Relaxed structures: bilayer Ta2NiSe6

The layers stand free in vacuum.

The bilayer (2 Ni, 12 Se and 4 Ta atoms), relaxed in r2SCAN+rVV10:
18
Lattice="3.3937 0 0 -1.6969 9.2569 0 0 0 25.92" pbc="T T F"
Se 1.697 7.941 7.95
Se 1.697 4.805 8.444
Se 0 1.919 8.471
Ta 0 6.577 9.372
Ni 0 0.038 9.829
Ta 1.697 2.762 10.264
Se 0 4.53 11.198
Se 1.697 7.405 11.174
Se 0 1.412 11.692
Se 0 8.826 14.228
Se 1.697 2.833 14.746
Se 0 5.707 14.722
Ta 1.697 7.476 15.656
Ni 1.697 0.943 16.091
Ta 0 3.661 16.548
Se 0 8.319 17.449
Se 1.697 5.432 17.476
Se 1.697 2.297 17.97

One layer alone (1 Ni, 6 Se and 2 Ta atoms), relaxed in r2SCAN+rVV10:
9
Lattice="3.3937 0 0 -1.6969 9.2569 0 0 0 25.92" pbc="T T F"
Se 0 8.841 14.219
Se 0 5.703 14.722
Se 1.697 2.829 14.756
Ta 1.697 7.477 15.641
Ni 1.697 0.941 16.098
Ta 0 3.661 16.556
Se 0 8.309 17.441
Se 1.697 5.436 17.475
Se 1.697 2.296 17.978
